Relaxed structures from a DFT study of CHC(O)NC adsorbed on Ru(10-15)

They can include metastable forms and reference structures, such as a clean host or a free molecule. Learned potentials proposed many of the starting structures, and made any amorphous part.

A slab (C3HNORu80), relaxed in rev-vdW-DF2 with the first 40 atoms held:
86
Lattice="12.5651 0 0 -1.1695 10.7792 0 0 0 22.5" pbc="T T F"
Ru 6.883 0.747 6
Ru 6.591 3.442 6
Ru 6.299 6.136 6
Ru 6.006 8.831 6
Ru 0.308 0.034 6.134
Ru 0.016 2.728 6.134
Ru -0.276 5.423 6.134
Ru -0.569 8.118 6.134
Ru 4.544 1.856 6.804
Ru 4.252 4.551 6.804
Ru 3.96 7.246 6.804
Ru 3.667 9.941 6.804
Ru 10.535 1.143 6.937
Ru 10.242 3.838 6.937
Ru 9.95 6.533 6.937
Ru 9.657 9.227 6.937
Ru 2.498 0.271 7.607
Ru 2.205 2.966 7.607
Ru 1.913 5.661 7.607
Ru 1.621 8.355 7.607
Ru 8.196 2.252 7.741
Ru 7.903 4.947 7.741
Ru 7.611 7.642 7.741
Ru 7.318 10.337 7.741
Ru 0.159 1.381 8.411
Ru -0.134 4.075 8.411
Ru -0.426 6.77 8.411
Ru -0.718 9.465 8.411
Ru 6.149 0.667 8.544
Ru 5.857 3.362 8.544
Ru 5.564 6.057 8.544
Ru 5.272 8.752 8.544
Ru 10.385 2.49 9.214
Ru 10.092 5.185 9.214
Ru 9.8 7.88 9.214
Ru 9.508 10.574 9.214
Ru 3.81 1.777 9.348
Ru 3.518 4.471 9.348
Ru 3.225 7.166 9.348
Ru 2.933 9.861 9.348
Ru 8.33 0.901 10.002
Ru 8.033 3.603 10.006
Ru 7.754 6.293 10.007
Ru 7.463 8.981 10.002
Ru 1.764 0.183 10.114
Ru 1.478 2.89 10.124
Ru 1.19 5.583 10.118
Ru 0.885 8.282 10.12
Ru 6.006 2.02 10.819
Ru 5.708 4.709 10.802
Ru 5.418 7.401 10.801
Ru 5.117 10.08 10.798
Ru 11.984 1.3 10.937
Ru 11.711 4.008 10.915
Ru 11.396 6.689 10.95
Ru 11.082 9.394 10.967
Ru 3.921 0.421 11.641
Ru 3.349 5.804 11.647
Ru 3.043 8.517 11.645
Ru 9.631 2.418 11.737
Ru 3.634 3.119 11.65
Ru 9.043 7.799 11.732
Ru 8.75 10.48 11.69
Ru 9.362 5.13 11.757
Ru 1.601 1.515 12.316
Ru 1.307 4.261 12.348
Ru 1.018 6.942 12.332
Ru 0.694 9.605 12.342
Ru 7.523 0.767 12.493
Ru 6.954 6.217 12.481
Ru 6.672 8.868 12.466
Ru 7.277 3.501 12.557
Ru 12.069 0.056 13.148
Ru 11.938 2.656 13.125
Ru 11.576 5.356 13.121
Ru 11.331 8.033 13.094
Ru 5.257 1.934 13.246
Ru 5.023 4.623 13.233
Ru 4.723 7.318 13.228
Ru 4.397 9.995 13.236
C 10.1 3.861 13.3
N 9.051 3.061 13.761
C 9.389 1.726 14.154
C 10.832 1.393 14.308
O 8.425 0.933 14.432
H 11.086 1.103 15.347

A slab (C3HNORu80), relaxed in rev-vdW-DF2 with the first 40 atoms held:
86
Lattice="12.5651 0 0 -1.1695 10.7792 0 0 0 22.5" pbc="T T F"
Ru 6.883 0.747 6
Ru 6.591 3.442 6
Ru 6.299 6.136 6
Ru 6.006 8.831 6
Ru 0.308 0.034 6.134
Ru 0.016 2.728 6.134
Ru -0.276 5.423 6.134
Ru -0.569 8.118 6.134
Ru 4.544 1.856 6.804
Ru 4.252 4.551 6.804
Ru 3.96 7.246 6.804
Ru 3.667 9.941 6.804
Ru 10.535 1.143 6.937
Ru 10.242 3.838 6.937
Ru 9.95 6.533 6.937
Ru 9.657 9.227 6.937
Ru 2.498 0.271 7.607
Ru 2.205 2.966 7.607
Ru 1.913 5.661 7.607
Ru 1.621 8.355 7.607
Ru 8.196 2.252 7.741
Ru 7.903 4.947 7.741
Ru 7.611 7.642 7.741
Ru 7.318 10.337 7.741
Ru 0.159 1.381 8.411
Ru -0.134 4.075 8.411
Ru -0.426 6.77 8.411
Ru -0.718 9.465 8.411
Ru 6.149 0.667 8.544
Ru 5.857 3.362 8.544
Ru 5.564 6.057 8.544
Ru 5.272 8.752 8.544
Ru 10.385 2.49 9.214
Ru 10.092 5.185 9.214
Ru 9.8 7.88 9.214
Ru 9.508 10.574 9.214
Ru 3.81 1.777 9.348
Ru 3.518 4.471 9.348
Ru 3.225 7.166 9.348
Ru 2.933 9.861 9.348
Ru 8.352 0.9 10.019
Ru 8.048 3.597 10.01
Ru 7.758 6.287 10.026
Ru 7.488 8.999 10.02
Ru 1.765 0.194 10.117
Ru 1.474 2.885 10.116
Ru 1.189 5.582 10.116
Ru 0.885 8.278 10.117
Ru 6.006 2.018 10.793
Ru 5.69 4.707 10.793
Ru 5.393 7.39 10.801
Ru 5.099 10.122 10.785
Ru 11.679 3.987 10.935
Ru 11.394 6.677 10.941
Ru 11.103 9.384 10.942
Ru 11.982 1.289 10.951
Ru 3.633 3.116 11.649
Ru 3.345 5.807 11.627
Ru 3.92 0.429 11.66
Ru 9.629 2.42 11.733
Ru 9.337 5.074 11.727
Ru 9.045 7.753 11.738
Ru 3.039 8.49 11.655
Ru 8.733 10.509 11.825
Ru 1.611 1.549 12.335
Ru 1.275 4.232 12.327
Ru 1 6.92 12.331
Ru 0.704 9.616 12.344
Ru 6.65 8.977 12.441
Ru 7.521 0.86 12.471
Ru 7.252 3.536 12.478
Ru 7.03 6.167 12.533
Ru 11.911 2.667 13.089
Ru 11.619 5.315 13.092
Ru 11.382 8.049 13.094
Ru 10.992 10.72 13.102
Ru 5.305 1.948 13.229
Ru 4.995 4.587 13.236
Ru 4.383 10.069 13.233
Ru 4.739 7.332 13.29
O 9.442 7.853 13.94
C 9.143 10.254 13.943
C 6.647 7.542 13.992
C 8.65 8.895 14.111
N 7.315 8.641 14.452
H 9.792 0.213 14.571

A slab (C3HNORu80), relaxed in rev-vdW-DF2 with the first 40 atoms held:
86
Lattice="12.5651 0 0 -1.1695 10.7792 0 0 0 22.5" pbc="T T F"
Ru 6.883 0.747 6
Ru 6.591 3.442 6
Ru 6.299 6.136 6
Ru 6.006 8.831 6
Ru 0.308 0.034 6.134
Ru 0.016 2.728 6.134
Ru -0.276 5.423 6.134
Ru -0.569 8.118 6.134
Ru 4.544 1.856 6.804
Ru 4.252 4.551 6.804
Ru 3.96 7.246 6.804
Ru 3.667 9.941 6.804
Ru 10.535 1.143 6.937
Ru 10.242 3.838 6.937
Ru 9.95 6.533 6.937
Ru 9.657 9.227 6.937
Ru 2.498 0.271 7.607
Ru 2.205 2.966 7.607
Ru 1.913 5.661 7.607
Ru 1.621 8.355 7.607
Ru 8.196 2.252 7.741
Ru 7.903 4.947 7.741
Ru 7.611 7.642 7.741
Ru 7.318 10.337 7.741
Ru 0.159 1.381 8.411
Ru -0.134 4.075 8.411
Ru -0.426 6.77 8.411
Ru -0.718 9.465 8.411
Ru 6.149 0.667 8.544
Ru 5.857 3.362 8.544
Ru 5.564 6.057 8.544
Ru 5.272 8.752 8.544
Ru 10.385 2.49 9.214
Ru 10.092 5.185 9.214
Ru 9.8 7.88 9.214
Ru 9.508 10.574 9.214
Ru 3.81 1.777 9.348
Ru 3.518 4.471 9.348
Ru 3.225 7.166 9.348
Ru 2.933 9.861 9.348
Ru 8.342 0.916 10.013
Ru 8.05 3.603 10.007
Ru 7.754 6.295 10.008
Ru 7.444 8.976 9.997
Ru 1.766 0.194 10.118
Ru 1.474 2.887 10.114
Ru 1.188 5.58 10.112
Ru 0.894 8.279 10.116
Ru 5.991 2.023 10.788
Ru 5.704 4.705 10.799
Ru 5.41 7.403 10.794
Ru 5.134 10.097 10.789
Ru 11.984 1.292 10.949
Ru 11.679 3.998 10.933
Ru 11.385 6.69 10.947
Ru 11.114 9.381 10.945
Ru 3.927 0.432 11.65
Ru 3.635 3.127 11.648
Ru 9.622 2.433 11.732
Ru 9.329 5.103 11.739
Ru 3.345 5.817 11.653
Ru 3.057 8.513 11.653
Ru 8.754 10.556 11.712
Ru 9.091 7.744 11.754
Ru 1.579 1.533 12.341
Ru 1.289 4.223 12.32
Ru 0.999 6.935 12.326
Ru 0.709 9.633 12.34
Ru 7.566 0.844 12.503
Ru 7.26 3.505 12.468
Ru 6.934 6.186 12.478
Ru 6.659 8.919 12.66
Ru 11.892 2.684 13.09
Ru 11.607 5.337 13.089
Ru 11.381 8.021 13.108
Ru 11.025 10.728 13.117
Ru 5.273 1.974 13.23
Ru 5.02 4.636 13.234
Ru 4.703 7.302 13.246
C 8.599 9.019 13.172
Ru 4.394 10.033 13.247
N 9.125 10.061 13.877
C 6.712 10.384 14.185
C 8.077 10.736 14.686
H 5.986 10.416 15.031
O 9.545 0.671 15.616

A slab (C3HNORu80), relaxed in rev-vdW-DF2 with the first 40 atoms held:
86
Lattice="12.5651 0 0 -1.1695 10.7792 0 0 0 22.5" pbc="T T F"
Ru 6.883 0.747 6
Ru 6.591 3.442 6
Ru 6.299 6.136 6
Ru 6.006 8.831 6
Ru 0.308 0.034 6.134
Ru 0.016 2.728 6.134
Ru -0.276 5.423 6.134
Ru -0.569 8.118 6.134
Ru 4.544 1.856 6.804
Ru 4.252 4.551 6.804
Ru 3.96 7.246 6.804
Ru 3.667 9.941 6.804
Ru 10.535 1.143 6.937
Ru 10.242 3.838 6.937
Ru 9.95 6.533 6.937
Ru 9.657 9.227 6.937
Ru 2.498 0.271 7.607
Ru 2.205 2.966 7.607
Ru 1.913 5.661 7.607
Ru 1.621 8.355 7.607
Ru 8.196 2.252 7.741
Ru 7.903 4.947 7.741
Ru 7.611 7.642 7.741
Ru 7.318 10.337 7.741
Ru 0.159 1.381 8.411
Ru -0.134 4.075 8.411
Ru -0.426 6.77 8.411
Ru -0.718 9.465 8.411
Ru 6.149 0.667 8.544
Ru 5.857 3.362 8.544
Ru 5.564 6.057 8.544
Ru 5.272 8.752 8.544
Ru 10.385 2.49 9.214
Ru 10.092 5.185 9.214
Ru 9.8 7.88 9.214
Ru 9.508 10.574 9.214
Ru 3.81 1.777 9.348
Ru 3.518 4.471 9.348
Ru 3.225 7.166 9.348
Ru 2.933 9.861 9.348
Ru 8.345 0.907 10.017
Ru 8.024 3.598 9.997
Ru 7.775 6.297 10.02
Ru 7.465 8.989 10.003
Ru 1.775 0.193 10.11
Ru 1.475 2.892 10.119
Ru 1.186 5.583 10.114
Ru 0.89 8.277 10.111
Ru 5.965 1.996 10.777
Ru 5.691 4.704 10.797
Ru 5.414 7.41 10.81
Ru 5.133 10.091 10.794
Ru 11.975 1.307 10.941
Ru 11.103 9.394 10.929
Ru 11.703 4.006 10.962
Ru 11.394 6.678 10.953
Ru 3.626 3.114 11.629
Ru 3.93 0.417 11.656
Ru 9.652 2.388 11.723
Ru 9.361 5.112 11.748
Ru 3.341 5.812 11.655
Ru 9.065 7.823 11.71
Ru 3.048 8.511 11.651
Ru 8.749 10.49 11.736
Ru 1.584 1.538 12.326
Ru 1.31 4.247 12.338
Ru 0.998 6.919 12.33
Ru 0.708 9.62 12.319
Ru 7.527 0.791 12.475
Ru 7.03 6.3 12.502
Ru 6.678 8.919 12.469
Ru 7.273 3.436 12.575
Ru 11.978 2.632 13.112
Ru 11.633 5.392 13.146
Ru 11.308 8.082 13.087
Ru 11.014 10.739 13.083
Ru 5.29 1.898 13.232
Ru 4.691 7.37 13.239
Ru 4.436 10.017 13.231
Ru 5.028 4.66 13.272
C 9.074 3.745 13.431
H 9.829 2.967 13.832
C 6.876 4.843 14.024
C 9.135 4.986 14.223
N 7.889 5.547 14.549
O 10.254 5.453 14.691

A slab (C3HNORu80), relaxed in rev-vdW-DF2 with the first 40 atoms held:
86
Lattice="12.5651 0 0 -1.1695 10.7792 0 0 0 22.5" pbc="T T F"
Ru 6.883 0.747 6
Ru 6.591 3.442 6
Ru 6.299 6.136 6
Ru 6.006 8.831 6
Ru 0.308 0.034 6.134
Ru 0.016 2.728 6.134
Ru -0.276 5.423 6.134
Ru -0.569 8.118 6.134
Ru 4.544 1.856 6.804
Ru 4.252 4.551 6.804
Ru 3.96 7.246 6.804
Ru 3.667 9.941 6.804
Ru 10.535 1.143 6.937
Ru 10.242 3.838 6.937
Ru 9.95 6.533 6.937
Ru 9.657 9.227 6.937
Ru 2.498 0.271 7.607
Ru 2.205 2.966 7.607
Ru 1.913 5.661 7.607
Ru 1.621 8.355 7.607
Ru 8.196 2.252 7.741
Ru 7.903 4.947 7.741
Ru 7.611 7.642 7.741
Ru 7.318 10.337 7.741
Ru 0.159 1.381 8.411
Ru -0.134 4.075 8.411
Ru -0.426 6.77 8.411
Ru -0.718 9.465 8.411
Ru 6.149 0.667 8.544
Ru 5.857 3.362 8.544
Ru 5.564 6.057 8.544
Ru 5.272 8.752 8.544
Ru 10.385 2.49 9.214
Ru 10.092 5.185 9.214
Ru 9.8 7.88 9.214
Ru 9.508 10.574 9.214
Ru 3.81 1.777 9.348
Ru 3.518 4.471 9.348
Ru 3.225 7.166 9.348
Ru 2.933 9.861 9.348
Ru 8.335 0.904 10.007
Ru 8.071 3.614 10.027
Ru 7.744 6.288 10.005
Ru 7.45 8.985 10.016
Ru 1.777 0.2 10.116
Ru 1.46 2.895 10.119
Ru 1.179 5.575 10.108
Ru 0.893 8.28 10.111
Ru 5.998 1.996 10.806
Ru 5.696 4.683 10.782
Ru 5.4 7.417 10.794
Ru 5.135 10.094 10.809
Ru 11.976 1.297 10.945
Ru 11.401 6.697 10.94
Ru 11.134 9.392 10.915
Ru 11.65 4.013 10.978
Ru 3.945 0.421 11.641
Ru 3.626 3.111 11.636
Ru 3.331 5.805 11.633
Ru 3.047 8.519 11.647
Ru 9.625 2.397 11.735
Ru 9.096 7.828 11.734
Ru 8.758 10.522 11.772
Ru 9.28 5.114 11.876
Ru 1.6 1.554 12.328
Ru 1.251 4.241 12.342
Ru 1.048 6.915 12.306
Ru 0.714 9.632 12.33
Ru 7.541 0.819 12.484
Ru 7.236 3.462 12.472
Ru 6.861 6.124 12.523
Ru 6.705 8.848 12.566
Ru 11.909 2.63 13.094
Ru 11.618 5.401 13.13
Ru 11.415 8.088 13.114
Ru 10.988 10.741 13.122
Ru 5.297 1.915 13.236
Ru 4.966 4.605 13.23
Ru 4.678 7.303 13.236
Ru 4.448 10 13.238
C 9.471 9.29 13.3
C 8.42 5.811 13.792
N 8.55 8.332 13.771
C 9.131 7.05 14.038
O 10.351 7 14.546
H 8.525 5.066 14.592
